Relaxed crystal structures

Li2Sn (Cmcm), relaxed in r2SCAN:
{"group": "Cmcm", "cell": {"a": 9.019, "b": 5.079, "c": 4.884}, "sites": [["Li", "8g", 0.17, 0.1865, 0.25], ["Sn", "4c", 0, 0.6938, 0.25]]}

Li2Sn (Cmcm), relaxed in r2SCAN:
{"group": "Cmcm", "cell": {"a": 4.849, "b": 9.259, "c": 5.098}, "sites": [["Sn", "4c", 0, 0.0888, 0.25], ["Li", "4c", 0, 0.4151, 0.25], ["Li", "4c", 0, 0.7548, 0.25]]}

IrGe (Pnma), relaxed in r2SCAN:
{"group": "Pnma", "cell": {"a": 5.569, "b": 3.577, "c": 6.278}, "sites": [["Ir", "4c", -0.0013, 0.25, 0.2094], ["Ge", "4c", 0.3065, 0.25, 0.9215]]}

PtGe (Pnma), relaxed in PBEsol:
{"group": "Pnma", "cell": {"a": 5.734, "b": 3.711, "c": 6.079}, "sites": [["Pt", "4c", -0.0006, 0.25, 0.1909], ["Ge", "4c", 0.3153, 0.25, 0.9112]]}

Zr2Ge (I4/mcm), relaxed in r2SCAN:
{"group": "I4/mcm", "cell": {"a": 6.668, "c": 5.408}, "sites": [["Zr", "8h", 0.1562, 0.6562, 0], ["Ge", "4a", 0, 0, 0.25]]}
